Relaxed structures: SrZrO3/KTaO3 on LaScO3(001)

Each layer is strained to the substrate's lattice, and an alloy is one ordered cell. In a superlattice, the layers' middles were held while the interfaces relaxed.

A superlattice of the two layers (K11O72Sr13Ta11Zr13), relaxed in r2SCAN:
120
Lattice="5.733 0 0 0 5.733 0 0 0 48.7856" pbc="T T T"
K 2.874 0.055 1.993
O 2.802 2.836 2.038
K 5.723 2.916 1.994
O 0.078 5.723 1.953
Ta 0.011 0.122 3.974
O 1.419 1.414 3.996
O 4.324 1.413 3.951
Ta 2.864 2.996 3.969
O 1.445 4.293 3.995
O 4.293 4.288 3.951
K 2.871 0.035 5.965
O 2.877 2.848 5.965
K 5.731 2.898 5.965
O 5.725 5.722 5.951
Ta 0 0 7.936
O 1.433 1.433 7.936
O 4.3 1.433 7.937
Ta 2.866 2.866 7.936
O 1.433 4.3 7.936
O 4.3 4.3 7.937
O 0 0 9.921
K 2.867 0 9.921
K 0 2.866 9.921
O 2.866 2.866 9.921
Ta 0 0 11.905
O 1.433 1.433 11.905
O 4.3 1.433 11.904
Ta 2.866 2.866 11.905
O 1.433 4.3 11.905
O 4.3 4.3 11.904
O 0 0 13.889
K 2.866 0 13.889
K 0 2.867 13.889
O 2.867 2.867 13.889
Ta 0.114 0.003 15.868
O 1.408 1.422 15.864
O 4.278 1.449 15.88
Ta 2.977 2.87 15.87
O 1.411 4.314 15.86
O 4.277 4.289 15.878
K 2.918 0.01 17.825
K 0.058 2.874 17.845
O 2.802 2.87 17.844
O 5.731 5.727 17.853
Ta 0.091 0.02 19.845
O 4.28 1.442 19.783
Ta 2.976 2.89 19.838
O 4.257 4.322 19.81
O 1.444 1.399 19.906
O 1.44 4.337 19.912
Sr 2.939 0.082 21.848
O 2.96 2.812 21.768
O 5.544 5.731 21.763
K 0.036 2.902 21.859
O 1.765 4.612 23.67
O 1.212 1.667 23.833
Zr 2.853 2.862 23.933
Zr 0.049 5.706 23.928
O 4.068 1.183 24.056
O 4.536 4.08 24.198
Sr 2.9 5.593 25.933
O 0.348 0.05 25.987
Sr 5.728 2.707 25.974
O 2.525 2.978 25.987
O 4.048 1.173 27.75
O 4.576 4.028 27.791
Zr 2.881 2.873 28.061
Zr 5.732 5.732 28.061
O 1.19 1.681 28.337
O 1.69 4.548 28.356
Sr 2.839 0.172 30.121
O 3.263 2.762 30.129
Sr 0.032 3.036 30.116
O 5.34 5.642 30.128
O 1.185 1.682 31.891
O 1.681 4.548 31.891
Zr 0 0 32.195
Zr 2.866 2.866 32.195
O 4.052 1.185 32.498
O 4.548 4.051 32.498
O 0.395 0.097 34.268
Sr 5.705 2.697 34.268
O 2.472 2.963 34.268
Sr 2.895 5.563 34.268
O 4.052 1.185 36.039
O 4.548 4.051 36.039
Zr 0 0 36.342
Zr 2.866 2.866 36.342
O 1.185 1.682 36.646
O 1.681 4.548 36.646
Sr 2.838 0.17 38.416
O 3.261 2.77 38.416
Sr 0.028 3.036 38.416
O 5.338 5.636 38.416
O 1.183 1.682 40.192
O 1.682 4.549 40.191
Zr 5.729 0.001 40.483
Zr 2.87 2.867 40.482
O 4.047 1.18 40.788
O 4.552 4.046 40.787
O 0.369 0.089 42.563
Sr 5.708 2.698 42.571
O 2.494 2.959 42.555
Sr 2.89 5.564 42.57
O 4.022 1.152 44.4
O 4.575 4.024 44.406
Zr 2.843 2.85 44.625
Zr 0.021 5.718 44.628
O 1.119 1.74 44.867
O 1.739 4.607 44.87
Sr 2.885 0.065 46.746
O 3.131 2.812 46.691
Sr 5.698 2.924 46.748
O 5.486 5.701 46.732
O 1.419 1.372 48.506
O 1.363 4.324 48.51
Ta 5.711 0.026 48.758
O 4.386 1.451 48.752
Zr 2.862 2.896 48.757
O 4.293 4.391 48.75
